Relaxed point defects in GeNaLa3S3 (I4132)

Each is one defect in a periodic cell, named by the atoms that it adds and removes. Nearby atoms may have rearranged, and its site needn't be the most stable one. Unless it was free, the lattice is the bulk crystal's, which may come from another functional.

Ge in place of one La atom (Ge9La23Na8S24, charge +1), relaxed in r2SCAN:
64
Lattice="0 0 -12.0401 0 12.0401 0 12.0401 0 0" pbc="T T T"
S 7.528 1.547 -10.586
La 1.514 10.41 -10.647
Ge 1.56 1.493 -10.453
La 4.63 1.512 -10.468
S 4.546 4.479 -10.528
La 7.523 4.538 -10.465
Ge 10.601 4.496 -10.489
Na 4.55 7.546 -10.504
S 7.581 7.495 -10.516
La 10.527 7.561 -10.524
Na 7.527 10.52 -10.539
S 10.602 10.536 -10.494
S 4.478 10.556 -10.539
La 10.438 1.466 -10.438
La 1.585 4.619 -10.429
S 1.495 7.551 -10.448
Ge 1.777 0.77 -8.236
S 4.523 1.432 -7.559
S 10.298 1.5 -7.577
La 4.603 10.569 -7.561
Na 7.484 1.537 -7.494
Na 4.438 4.491 -7.499
S 7.616 4.588 -7.499
S 1.512 4.698 -7.548
La 7.512 7.51 -7.531
S 4.53 7.607 -7.463
Ge 10.582 7.595 -7.5
S 7.504 10.489 -7.486
Ge 1.476 10.589 -7.538
La 10.426 10.647 -7.503
La 10.646 4.405 -7.436
La 1.562 7.493 -7.445
Na 10.603 1.534 -4.589
La 4.383 1.589 -4.594
Na 1.493 4.443 -4.579
La 7.52 4.486 -4.533
S 10.506 4.573 -4.482
La 4.476 7.524 -4.489
Ge 7.517 7.546 -4.493
S 1.492 7.646 -4.515
S 10.507 10.541 -4.546
Ge 4.451 10.578 -4.534
La 7.52 10.591 -4.494
S 7.39 1.524 -4.449
S 4.534 4.542 -4.448
La 10.561 7.554 -4.448
La 1.428 10.63 -4.411
S 1.479 1.481 -4.313
La 7.554 1.495 -1.523
La 1.441 1.574 -1.519
Ge 7.515 4.529 -1.471
La 10.562 4.527 -1.501
La 4.472 4.581 -1.47
Na 1.49 7.502 -1.527
S 10.495 7.506 -1.467
S 4.535 7.553 -1.509
La 7.522 7.568 -1.46
La 4.517 10.53 -1.469
S 1.514 10.621 -1.475
S 7.464 10.554 -1.538
Na 10.498 10.567 -1.479
Ge 4.464 1.517 -1.444
S 10.52 1.551 -1.385
S 1.501 4.507 -1.378

Ge in place of one La atom (Ge9La23Na8S24, charge -1), loosely relaxed in r2SCAN:
64
Lattice="0 0 -12.0401 0 12.0401 0 12.0401 0 0" pbc="T T T"
S 7.527 1.536 -10.605
S 4.528 4.485 -10.551
La 10.548 7.57 -10.555
La 1.516 10.508 -10.565
Ge 1.516 1.438 -10.477
La 4.57 1.511 -10.469
La 10.473 1.482 -10.481
La 7.514 4.508 -10.491
Ge 10.556 4.519 -10.519
S 1.471 7.518 -10.538
Na 4.521 7.54 -10.519
S 7.57 7.484 -10.536
Na 7.531 10.535 -10.541
S 10.567 10.546 -10.499
S 4.501 10.568 -10.535
La 1.556 4.578 -10.441
Ge 1.537 1.071 -7.957
S 4.659 1.423 -7.57
S 10.368 1.473 -7.606
S 1.495 4.739 -7.585
Ge 1.513 10.594 -7.593
La 4.59 10.584 -7.56
Na 7.521 1.51 -7.527
La 10.659 4.418 -7.466
Na 4.437 4.479 -7.513
S 7.608 4.569 -7.521
La 7.511 7.515 -7.547
Ge 10.534 7.544 -7.522
La 1.541 7.577 -7.515
S 4.535 7.594 -7.483
S 7.532 10.474 -7.502
La 10.493 10.614 -7.515
Na 10.617 1.525 -4.552
La 4.389 1.568 -4.616
Na 1.498 4.435 -4.593
La 7.527 4.479 -4.56
S 7.445 1.512 -4.472
S 4.544 4.533 -4.478
S 10.512 4.558 -4.5
La 4.477 7.517 -4.521
Ge 7.524 7.531 -4.506
La 10.573 7.54 -4.49
S 1.502 7.62 -4.538
S 10.527 10.523 -4.546
La 1.46 10.637 -4.455
Ge 4.496 10.559 -4.521
La 7.543 10.581 -4.529
S 1.506 1.455 -4.288
S 7.486 10.538 -1.556
La 1.476 1.521 -1.452
Ge 4.523 1.516 -1.498
La 7.544 1.483 -1.522
La 4.479 4.547 -1.496
Ge 7.532 4.526 -1.503
La 10.584 4.509 -1.515
Na 1.504 7.535 -1.501
S 4.551 7.532 -1.534
S 10.493 7.497 -1.503
La 7.523 7.555 -1.481
S 1.542 10.539 -1.514
La 4.512 10.522 -1.468
Na 10.538 10.553 -1.491
S 10.52 1.547 -1.434
S 1.515 4.499 -1.417

Na in place of one S atom (Ge8La24Na9S23, charge +1), relaxed in r2SCAN:
64
Lattice="0 0 -12.0401 0 12.0401 0 12.0401 0 0" pbc="T T T"
Ge 1.509 1.532 -10.567
La 10.506 1.45 -10.522
La 4.554 1.486 -10.482
S 7.53 1.514 -10.547
S 4.532 4.468 -10.536
Ge 10.535 4.497 -10.53
La 1.552 4.567 -10.529
S 1.481 7.539 -10.471
Na 4.538 7.526 -10.506
S 7.565 7.468 -10.516
La 10.528 7.536 -10.544
La 1.516 10.537 -10.519
Na 7.54 10.512 -10.505
S 10.587 10.513 -10.484
S 4.487 10.554 -10.517
La 7.506 4.487 -10.449
S 1.466 4.477 -7.655
La 1.506 1.484 -7.531
S 4.476 1.45 -7.505
Na 7.533 1.473 -7.506
S 10.577 1.482 -7.548
Na 4.555 4.493 -7.535
S 7.556 4.53 -7.498
La 10.529 4.457 -7.481
La 1.538 7.471 -7.517
S 4.517 7.534 -7.46
La 7.493 7.511 -7.539
Ge 10.544 7.494 -7.506
Ge 1.508 10.505 -7.499
La 4.559 10.513 -7.54
S 7.529 10.481 -7.474
La 10.5 10.545 -7.506
Na 1.587 4.2 -4.999
S 1.535 1.439 -4.532
La 4.529 1.513 -4.529
S 7.491 1.483 -4.46
Na 10.517 1.476 -4.517
La 7.529 4.463 -4.525
S 10.55 4.512 -4.483
S 1.508 7.518 -4.51
La 4.504 7.476 -4.494
Ge 7.528 7.495 -4.49
La 10.554 7.499 -4.469
La 1.477 10.525 -4.467
Ge 4.511 10.514 -4.492
La 7.562 10.546 -4.505
S 10.539 10.466 -4.529
S 4.5 4.5 -4.434
Na 1.524 5.568 -2.564
La 1.466 1.496 -1.56
La 7.552 1.417 -1.479
Ge 4.521 1.496 -1.488
S 10.526 1.503 -1.462
La 10.465 4.435 -1.503
Ge 7.53 4.497 -1.489
S 10.552 7.443 -1.492
S 4.505 7.488 -1.505
La 7.527 7.533 -1.455
La 4.525 10.488 -1.453
S 7.497 10.505 -1.523
Na 10.496 10.533 -1.49
S 1.549 10.661 -1.472
La 4.597 4.508 -1.425
Na 1.42 8.005 -1.195

Na in place of one S atom (Ge8La24Na9S23, charge +3), loosely relaxed in r2SCAN:
64
Lattice="0 0 -12.0401 0 12.0401 0 12.0401 0 0" pbc="T T T"
Ge 1.511 1.556 -10.592
Ge 10.566 4.505 -10.576
La 10.507 1.439 -10.529
La 4.562 1.485 -10.466
S 7.534 1.515 -10.549
S 4.541 4.476 -10.542
S 1.47 7.516 -10.5
Na 4.531 7.525 -10.502
S 7.555 7.452 -10.527
La 10.52 7.548 -10.543
La 1.515 10.52 -10.508
Na 7.524 10.514 -10.483
S 10.591 10.514 -10.495
S 4.478 10.561 -10.524
La 7.502 4.477 -10.396
La 1.568 4.552 -10.419
S 10.581 1.49 -7.562
S 1.481 4.486 -7.65
La 7.49 7.52 -7.552
La 4.56 10.523 -7.552
La 1.5 1.472 -7.522
S 4.466 1.462 -7.502
Na 7.54 1.454 -7.505
Na 4.54 4.495 -7.545
S 7.573 4.52 -7.469
La 10.524 4.456 -7.48
La 1.537 7.489 -7.526
S 4.513 7.536 -7.463
Ge 10.54 7.485 -7.512
Ge 1.506 10.517 -7.512
S 7.526 10.472 -7.464
La 10.492 10.559 -7.514
Na 1.518 4.157 -5.038
La 7.517 4.461 -4.55
S 1.53 1.466 -4.512
La 4.528 1.525 -4.535
Na 10.512 1.469 -4.52
S 10.599 4.514 -4.468
La 4.509 7.504 -4.52
Ge 7.521 7.473 -4.467
La 10.554 7.514 -4.484
S 1.5 7.55 -4.537
La 1.467 10.534 -4.483
Ge 4.508 10.533 -4.481
S 10.532 10.463 -4.527
La 7.561 10.559 -4.513
S 7.486 1.495 -4.445
S 4.41 4.525 -4.329
Na 1.806 5.678 -2.701
La 1.459 1.376 -1.545
La 7.575 1.365 -1.47
Ge 4.499 1.524 -1.49
S 10.531 1.531 -1.479
La 10.437 4.45 -1.528
S 4.387 7.441 -1.518
S 10.559 7.389 -1.502
La 7.534 7.564 -1.452
La 4.525 10.469 -1.452
S 7.472 10.482 -1.513
S 1.528 10.645 -1.478
Na 10.507 10.554 -1.487
Ge 7.557 4.445 -1.433
La 4.695 4.507 -1.405
Na 1.356 8.031 -1.178

Na in place of one S atom (Ge8La24Na9S23, charge +2, atomic moments summing to 0.3 μB), loosely relaxed in r2SCAN:
64
Lattice="0 0 -12.0401 0 12.0401 0 12.0401 0 0" pbc="T T T"
Ge 1.512 1.54 -10.571
La 4.561 1.476 -10.48
S 7.536 1.513 -10.549
La 10.511 1.457 -10.525
La 1.564 4.543 -10.477
S 4.543 4.463 -10.528
Ge 10.566 4.506 -10.545
S 1.472 7.521 -10.488
Na 4.533 7.509 -10.509
S 7.557 7.457 -10.521
La 10.518 7.544 -10.537
La 1.516 10.528 -10.503
S 4.481 10.548 -10.517
Na 7.531 10.512 -10.503
S 10.589 10.52 -10.484
La 7.524 4.478 -10.438
S 10.579 1.486 -7.552
S 1.472 4.487 -7.649
La 1.502 1.473 -7.522
S 4.468 1.451 -7.503
Na 7.533 1.472 -7.504
Na 4.542 4.488 -7.543
S 7.558 4.533 -7.495
La 10.515 4.456 -7.485
La 1.536 7.497 -7.514
S 4.514 7.527 -7.474
La 7.491 7.527 -7.539
Ge 10.542 7.488 -7.509
Ge 1.504 10.518 -7.507
La 4.558 10.509 -7.539
S 7.524 10.486 -7.478
La 10.49 10.55 -7.5
Na 1.474 4.153 -5.021
S 1.525 1.446 -4.511
La 4.523 1.516 -4.525
S 7.482 1.486 -4.452
Na 10.51 1.475 -4.51
La 7.523 4.462 -4.546
S 10.544 4.518 -4.478
S 1.499 7.525 -4.52
La 4.519 7.505 -4.525
Ge 7.522 7.482 -4.476
La 10.547 7.515 -4.484
La 1.47 10.519 -4.487
Ge 4.502 10.526 -4.482
La 7.558 10.544 -4.519
S 10.533 10.472 -4.52
S 4.425 4.52 -4.359
Na 1.852 5.67 -2.673
La 1.47 1.441 -1.531
La 7.563 1.404 -1.475
Ge 4.504 1.486 -1.488
S 10.534 1.524 -1.47
Ge 7.564 4.484 -1.481
La 10.487 4.457 -1.506
S 4.433 7.436 -1.528
S 10.539 7.428 -1.495
La 7.524 7.552 -1.456
S 7.483 10.502 -1.526
Na 10.501 10.555 -1.482
S 1.532 10.651 -1.478
La 4.678 4.472 -1.398
La 4.525 10.469 -1.45
Na 1.336 8.027 -1.174

Na in place of one Ge atom (Ge7La24Na9S24, charge +3), loosely relaxed in r2SCAN:
64
Lattice="0 0 -12.0401 0 12.0401 0 12.0401 0 0" pbc="T T T"
La 10.138 1.436 -10.576
S 7.408 1.533 -10.563
S 4.502 4.435 -10.556
Ge 10.625 4.398 -10.555
La 1.571 4.744 -10.584
La 10.484 7.559 -10.574
La 1.537 10.303 -10.608
Na 7.491 10.464 -10.552
La 4.609 1.503 -10.486
La 7.46 4.571 -10.517
S 1.486 7.524 -10.518
Na 4.572 7.537 -10.531
S 7.569 7.484 -10.545
S 4.436 10.611 -10.538
S 10.654 10.562 -10.536
Na 1.118 1.506 -10.143
S 10.688 1.504 -7.687
S 1.503 4.494 -7.659
La 7.486 7.548 -7.554
Ge 10.563 7.523 -7.561
La 4.565 10.548 -7.55
Ge 1.518 10.666 -7.623
S 4.413 1.506 -7.515
Na 7.491 1.531 -7.481
Na 4.529 4.534 -7.507
La 10.552 4.479 -7.511
S 7.589 4.563 -7.548
La 1.537 7.496 -7.473
S 4.504 7.58 -7.493
S 7.541 10.538 -7.525
La 10.517 10.571 -7.542
La 1.537 1.581 -7.126
La 7.533 4.495 -4.568
S 1.51 7.558 -4.56
S 10.547 10.497 -4.579
La 4.582 1.538 -4.518
S 7.495 1.503 -4.493
Na 10.48 1.489 -4.479
S 4.55 4.509 -4.473
S 10.523 4.523 -4.536
Na 1.511 4.577 -4.47
La 4.506 7.492 -4.512
Ge 7.534 7.523 -4.527
La 10.561 7.516 -4.487
La 1.475 10.467 -4.457
Ge 4.493 10.558 -4.518
La 7.568 10.553 -4.537
S 1.521 1.473 -4.397
La 1.448 1.516 -1.594
La 7.524 1.48 -1.574
La 10.558 4.495 -1.561
Na 1.496 7.527 -1.565
Ge 7.524 4.502 -1.494
La 4.482 4.558 -1.513
S 4.533 7.523 -1.528
S 10.496 7.467 -1.502
La 7.515 7.567 -1.501
La 4.525 10.488 -1.478
S 7.484 10.548 -1.55
Na 10.509 10.51 -1.529
S 1.528 10.627 -1.497
Ge 4.442 1.502 -1.44
S 10.514 1.502 -1.417
S 1.503 4.451 -1.441

Na in place of one La atom (Ge8La23Na9S24, charge -2), relaxed in r2SCAN:
64
Lattice="0 0 -12.0401 0 12.0401 0 12.0401 0 0" pbc="T T T"
Ge 1.505 1.505 -10.617
S 7.519 1.547 -10.602
S 4.519 4.494 -10.56
La 10.556 7.558 -10.551
La 4.498 1.519 -10.468
La 10.527 1.479 -10.494
La 1.539 4.502 -10.48
La 7.499 4.505 -10.493
Ge 10.53 4.526 -10.53
S 1.471 7.513 -10.541
Na 4.503 7.533 -10.522
S 7.563 7.497 -10.538
La 1.514 10.547 -10.531
S 10.58 10.54 -10.498
S 4.493 10.573 -10.535
Na 7.536 10.556 -10.517
S 10.369 1.497 -7.586
S 1.478 4.571 -7.557
La 7.519 7.534 -7.554
La 4.536 10.579 -7.557
Na 1.508 1.505 -7.527
S 4.671 1.453 -7.534
Na 7.525 1.503 -7.533
La 10.608 4.428 -7.477
Na 4.484 4.476 -7.51
S 7.572 4.573 -7.523
La 1.558 7.492 -7.523
Ge 10.523 7.508 -7.523
S 4.546 7.553 -7.484
Ge 1.513 10.459 -7.531
S 7.531 10.476 -7.49
La 10.559 10.608 -7.514
Na 10.582 1.515 -4.556
La 4.446 1.556 -4.605
Na 1.495 4.469 -4.558
La 7.53 4.479 -4.554
S 1.522 1.486 -4.463
S 7.481 1.512 -4.465
S 4.556 4.533 -4.477
S 10.502 4.554 -4.502
La 4.482 7.515 -4.526
Ge 7.531 7.531 -4.503
La 10.583 7.532 -4.497
S 1.51 7.563 -4.524
Ge 4.52 10.545 -4.511
S 10.535 10.509 -4.538
La 1.475 10.598 -4.53
La 7.553 10.58 -4.534
La 1.463 1.513 -1.539
Ge 4.535 1.513 -1.526
La 7.541 1.48 -1.505
S 10.51 1.548 -1.48
S 1.505 4.515 -1.476
La 4.471 4.541 -1.498
Ge 7.525 4.53 -1.505
La 10.575 4.506 -1.52
Na 1.507 7.529 -1.506
S 4.556 7.531 -1.535
S 10.494 7.497 -1.504
La 7.525 7.556 -1.478
S 1.545 10.538 -1.524
La 4.501 10.524 -1.478
S 7.494 10.538 -1.543
Na 10.554 10.553 -1.497

Na in place of one La atom (Ge8La23Na9S24, charge -1, atomic moments summing to 0.5 μB), relaxed in r2SCAN:
64
Lattice="0 0 -12.0401 0 12.0401 0 12.0401 0 0" pbc="T T T"
Ge 1.515 1.433 -10.56
S 7.523 1.536 -10.598
S 4.52 4.476 -10.552
La 10.546 7.553 -10.556
La 1.515 10.469 -10.603
La 4.545 1.495 -10.46
La 10.493 1.471 -10.483
La 1.542 4.523 -10.475
La 7.503 4.507 -10.493
Ge 10.545 4.514 -10.528
S 1.477 7.492 -10.544
Na 4.52 7.522 -10.524
S 7.568 7.488 -10.538
Na 7.53 10.536 -10.536
S 10.577 10.535 -10.515
S 4.492 10.556 -10.541
S 10.385 1.511 -7.579
S 1.491 4.597 -7.564
La 7.514 7.53 -7.551
Ge 1.498 10.515 -7.598
La 4.566 10.589 -7.565
S 4.658 1.459 -7.523
Na 7.526 1.516 -7.522
Na 1.512 1.571 -7.461
La 10.602 4.441 -7.474
Na 4.49 4.481 -7.507
S 7.58 4.578 -7.519
La 1.548 7.51 -7.536
Ge 10.535 7.533 -7.528
S 4.535 7.575 -7.487
S 7.529 10.478 -7.498
La 10.518 10.616 -7.537
La 4.452 1.56 -4.593
Na 1.503 4.473 -4.557
S 1.511 7.591 -4.556
S 10.536 10.519 -4.558
S 7.471 1.514 -4.459
Na 10.565 1.527 -4.548
S 4.553 4.533 -4.469
La 7.529 4.49 -4.548
S 10.508 4.563 -4.503
La 4.49 7.513 -4.526
Ge 7.532 7.535 -4.507
La 10.575 7.541 -4.496
La 1.473 10.605 -4.511
Ge 4.507 10.553 -4.522
La 7.551 10.579 -4.53
S 1.516 1.478 -4.434
S 7.487 10.537 -1.551
La 1.467 1.5 -1.524
Ge 4.517 1.512 -1.497
La 7.543 1.48 -1.51
S 10.518 1.542 -1.458
La 4.479 4.542 -1.49
Ge 7.528 4.524 -1.498
La 10.571 4.506 -1.524
Na 1.507 7.515 -1.522
S 4.551 7.529 -1.538
S 10.499 7.492 -1.507
La 7.527 7.554 -1.482
S 1.537 10.536 -1.541
La 4.511 10.517 -1.483
Na 10.537 10.548 -1.513
S 1.506 4.482 -1.448

La in place of one S atom (Ge8La25Na8S23, charge +1, atomic moments summing to 0.8 μB), relaxed in r2SCAN:
64
Lattice="0 0 -12.0401 0 12.0401 0 12.0401 0 0" pbc="T T T"
S 7.472 1.556 -10.556
Ge 10.577 4.499 -10.554
La 1.562 4.554 -10.559
La 10.551 7.556 -10.561
Ge 1.456 1.48 -10.485
La 4.479 1.549 -10.503
La 10.451 1.463 -10.488
S 1.498 7.512 -10.526
S 7.58 7.511 -10.515
Na 4.543 7.571 -10.496
La 1.498 10.497 -10.524
S 10.56 10.525 -10.485
S 4.475 10.613 -10.524
Na 7.503 10.563 -10.504
S 4.564 4.508 -10.445
La 7.524 4.539 -10.448
S 1.494 4.543 -7.702
Na 4.538 4.549 -7.553
La 1.553 7.544 -7.577
La 4.549 10.548 -7.557
S 4.461 1.499 -7.537
Na 7.519 1.514 -7.535
S 10.546 1.529 -7.528
La 1.485 1.575 -7.479
La 10.494 4.504 -7.544
S 7.544 4.57 -7.49
Ge 10.55 7.536 -7.51
S 4.519 7.589 -7.462
La 7.491 7.554 -7.534
S 7.521 10.525 -7.47
Ge 1.506 10.559 -7.495
La 10.497 10.59 -7.515
Na 1.071 4.954 -5.171
La 4.604 1.484 -4.623
S 1.507 1.505 -4.47
S 7.507 1.541 -4.462
Na 10.5 1.524 -4.49
La 7.528 4.53 -4.522
S 10.515 4.55 -4.52
S 1.5 7.546 -4.533
La 4.476 7.52 -4.472
Ge 7.522 7.55 -4.487
La 10.544 7.569 -4.469
S 10.53 10.517 -4.526
La 1.469 10.556 -4.485
Ge 4.507 10.552 -4.494
La 7.562 10.595 -4.503
S 4.52 4.555 -4.419
La 2.4 3.62 -2.701
Ge 4.379 1.634 -1.572
La 7.51 1.495 -1.467
Ge 7.623 4.545 -1.457
La 10.554 4.465 -1.549
S 10.535 7.467 -1.497
Na 1.534 7.617 -1.473
S 4.594 7.635 -1.492
S 1.5 10.427 -1.487
La 4.508 10.55 -1.457
Na 10.459 10.503 -1.477
S 7.462 10.577 -1.515
La 1.275 1.181 -1.411
S 10.42 1.488 -1.441
La 7.58 7.618 -1.444
La 4.773 4.724 -1.3

La in place of one S atom (Ge8La25Na8S23, charge +3, atomic moments summing to 0.7 μB), loosely relaxed in r2SCAN:
64
Lattice="0 0 -12.0401 0 12.0401 0 12.0401 0 0" pbc="T T T"
Ge 1.532 1.536 -10.56
S 7.555 1.514 -10.559
Ge 10.592 4.515 -10.572
S 7.551 7.465 -10.553
La 10.53 7.555 -10.553
La 4.591 1.476 -10.451
La 10.526 1.46 -10.527
La 1.617 4.56 -10.498
S 1.467 7.54 -10.472
Na 4.5 7.514 -10.459
La 1.513 10.532 -10.513
Na 7.546 10.513 -10.512
S 10.591 10.526 -10.503
S 4.487 10.554 -10.544
S 4.593 4.455 -10.443
La 7.562 4.476 -10.419
S 1.48 4.504 -7.658
Na 4.54 4.492 -7.554
La 7.495 7.543 -7.581
La 4.565 10.546 -7.565
La 1.521 1.487 -7.537
S 4.485 1.47 -7.49
Na 7.547 1.485 -7.5
S 10.598 1.515 -7.545
La 10.494 4.482 -7.544
S 7.545 4.555 -7.486
La 1.539 7.485 -7.533
Ge 10.538 7.516 -7.522
S 4.52 7.559 -7.515
Ge 1.515 10.519 -7.503
S 7.533 10.501 -7.48
La 10.502 10.576 -7.526
Na 0.951 3.963 -5.136
La 7.53 4.47 -4.556
La 4.586 7.594 -4.623
S 1.521 1.449 -4.507
Na 10.455 1.426 -4.514
La 4.502 1.562 -4.523
S 10.457 4.537 -4.519
S 1.494 7.508 -4.481
Ge 7.527 7.503 -4.474
La 10.55 7.53 -4.5
S 10.522 10.479 -4.535
La 1.456 10.557 -4.489
Ge 4.499 10.572 -4.491
La 7.56 10.582 -4.527
S 7.463 1.506 -4.448
S 4.422 4.568 -4.334
La 2.312 5.51 -2.777
S 4.207 7.379 -1.619
La 7.58 1.398 -1.468
La 1.438 1.455 -1.521
Ge 4.471 1.529 -1.487
S 10.514 1.525 -1.478
Ge 7.659 4.492 -1.466
La 10.558 4.462 -1.543
S 10.541 7.434 -1.514
La 7.573 7.577 -1.464
La 4.493 10.479 -1.472
S 7.45 10.51 -1.527
Na 10.495 10.579 -1.497
S 1.526 10.679 -1.493
La 4.858 4.48 -1.272
Na 1.189 8.097 -1.113

La in place of one S atom (Ge8La25Na8S23, charge +5), relaxed in r2SCAN:
64
Lattice="0 0 -12.0401 0 12.0401 0 12.0401 0 0" pbc="T T T"
S 4.339 4.512 -10.831
Ge 1.472 1.659 -10.725
S 7.491 1.589 -10.629
Ge 10.565 4.541 -10.569
S 7.552 7.489 -10.564
Na 4.494 7.587 -10.559
La 10.52 7.605 -10.566
S 4.447 10.657 -10.559
La 4.595 1.499 -10.457
La 10.448 1.51 -10.548
La 7.492 4.56 -10.485
S 1.479 7.56 -10.518
La 1.5 10.476 -10.517
Na 7.517 10.558 -10.514
S 10.61 10.585 -10.53
La 1.433 4.755 -9.995
S 4.401 1.531 -7.562
S 10.556 1.525 -7.613
S 7.531 4.562 -7.571
La 7.476 7.569 -7.59
La 4.555 10.557 -7.577
La 1.443 1.507 -7.47
Na 7.513 1.506 -7.534
Ge 10.547 7.523 -7.543
La 1.531 7.556 -7.46
S 4.5 7.597 -7.509
S 7.509 10.528 -7.496
Ge 1.498 10.556 -7.539
La 10.467 10.596 -7.534
La 10.462 4.502 -7.435
Na 4.555 4.557 -7.424
S 1.445 4.497 -7.324
Na 1.507 4.558 -4.658
Na 10.456 1.526 -4.598
La 4.459 1.598 -4.599
La 7.585 4.511 -4.637
La 4.512 7.532 -4.56
La 1.463 10.452 -4.57
La 7.561 10.619 -4.55
S 1.466 1.532 -4.512
S 7.425 1.543 -4.483
S 10.534 4.546 -4.481
S 4.572 4.559 -4.511
S 1.519 7.513 -4.511
Ge 7.524 7.534 -4.51
La 10.573 7.546 -4.478
S 10.545 10.522 -4.534
Ge 4.48 10.62 -4.484
La 1.135 0.791 -1.784
La 5.003 4.778 -1.699
La 7.552 1.447 -1.556
La 10.594 4.509 -1.556
S 10.465 1.544 -1.515
Ge 4.34 1.643 -1.543
Ge 7.742 4.506 -1.512
S 10.546 7.427 -1.511
Na 1.527 7.568 -1.484
S 4.582 7.587 -1.55
La 7.631 7.662 -1.496
S 1.538 10.233 -1.48
Na 10.387 10.392 -1.505
La 4.54 10.468 -1.478
S 7.462 10.573 -1.541
La 2.361 3.452 -0.701

La in place of one S atom (Ge8La25Na8S23, charge -1), loosely relaxed in r2SCAN:
64
Lattice="0 0 -12.0401 0 12.0401 0 12.0401 0 0" pbc="T T T"
La 1.576 4.489 -10.65
La 10.514 1.454 -10.552
S 1.497 7.547 -10.554
La 10.579 7.518 -10.594
La 1.508 10.537 -10.566
Ge 1.509 1.449 -10.482
La 4.546 1.52 -10.486
S 7.53 1.503 -10.537
S 4.595 4.475 -10.453
La 7.524 4.486 -10.471
Ge 10.516 4.498 -10.526
Na 4.521 7.507 -10.539
S 7.581 7.474 -10.531
Na 7.525 10.514 -10.529
S 10.561 10.508 -10.495
S 4.484 10.566 -10.517
S 1.514 4.528 -7.681
S 10.577 1.484 -7.557
La 1.558 7.503 -7.582
La 1.512 1.536 -7.531
S 4.498 1.458 -7.5
Na 7.536 1.496 -7.505
Na 4.547 4.507 -7.539
S 7.574 4.544 -7.498
La 10.564 4.465 -7.536
S 4.533 7.549 -7.471
La 7.511 7.517 -7.549
Ge 10.562 7.504 -7.532
Ge 1.507 10.51 -7.498
La 4.539 10.526 -7.539
S 7.528 10.485 -7.477
La 10.516 10.545 -7.523
Na 1.514 4.471 -5.007
La 7.521 4.471 -4.552
S 1.518 1.521 -4.539
S 7.474 1.495 -4.468
Na 10.554 1.508 -4.495
La 4.476 1.559 -4.51
S 4.503 4.526 -4.457
S 10.523 4.514 -4.536
S 1.506 7.458 -4.453
La 4.474 7.493 -4.475
Ge 7.525 7.499 -4.496
La 10.578 7.485 -4.487
Ge 4.495 10.537 -4.498
S 10.526 10.481 -4.546
La 1.461 10.587 -4.492
La 7.546 10.554 -4.508
La 7.536 1.437 -1.48
S 10.465 1.419 -1.465
Ge 4.545 1.488 -1.487
La 1.445 1.61 -1.481
La 10.512 4.39 -1.503
La 1.518 4.547 -1.55
Ge 7.535 4.499 -1.492
S 4.532 7.539 -1.505
S 10.549 7.466 -1.52
La 7.534 7.561 -1.467
Na 1.479 8.01 -1.462
La 4.495 10.538 -1.458
S 7.483 10.505 -1.536
Na 10.506 10.541 -1.504
S 1.502 10.683 -1.518
La 4.559 4.506 -1.383

La in place of one S atom (Ge8La25Na8S23, charge +2, atomic moments summing to 1.2 μB), loosely relaxed in r2SCAN:
64
Lattice="0 0 -12.0401 0 12.0401 0 12.0401 0 0" pbc="T T T"
S 7.473 1.557 -10.56
La 1.564 4.55 -10.553
Ge 10.568 4.505 -10.563
La 10.55 7.555 -10.559
Ge 1.456 1.488 -10.513
La 4.49 1.546 -10.494
La 10.446 1.457 -10.489
S 4.563 4.518 -10.463
S 1.495 7.507 -10.523
S 7.578 7.504 -10.515
Na 4.543 7.59 -10.484
La 1.492 10.48 -10.51
S 10.565 10.526 -10.484
S 4.472 10.625 -10.534
Na 7.507 10.557 -10.499
La 7.536 4.534 -10.426
S 1.483 4.534 -7.711
Na 4.536 4.549 -7.56
La 1.551 7.542 -7.578
La 4.553 10.543 -7.568
S 4.46 1.497 -7.537
Na 7.525 1.512 -7.534
S 10.558 1.527 -7.531
La 1.49 1.571 -7.483
La 10.492 4.499 -7.539
S 7.546 4.569 -7.482
Ge 10.557 7.53 -7.5
La 7.492 7.556 -7.54
S 7.522 10.524 -7.466
Ge 1.51 10.561 -7.496
La 10.491 10.589 -7.514
S 4.519 7.589 -7.45
Na 1.043 4.978 -5.182
La 4.615 1.474 -4.632
S 1.508 1.534 -4.476
Na 10.492 1.526 -4.497
La 7.535 4.522 -4.523
S 10.497 4.556 -4.518
La 4.478 7.516 -4.47
Ge 7.513 7.543 -4.481
S 1.501 7.558 -4.532
La 10.54 7.573 -4.465
La 1.468 10.544 -4.484
S 10.539 10.525 -4.526
Ge 4.507 10.564 -4.495
La 7.572 10.588 -4.502
S 7.501 1.532 -4.449
S 4.508 4.545 -4.438
La 2.399 3.643 -2.714
Ge 4.348 1.666 -1.556
La 7.517 1.496 -1.47
Ge 7.625 4.546 -1.461
La 10.556 4.471 -1.545
S 10.541 7.46 -1.494
Na 1.534 7.618 -1.474
S 4.598 7.631 -1.491
S 1.508 10.415 -1.477
La 4.511 10.528 -1.458
Na 10.449 10.498 -1.475
S 7.453 10.581 -1.517
La 1.268 1.138 -1.416
S 10.424 1.496 -1.436
La 7.591 7.629 -1.445
La 4.806 4.736 -1.287
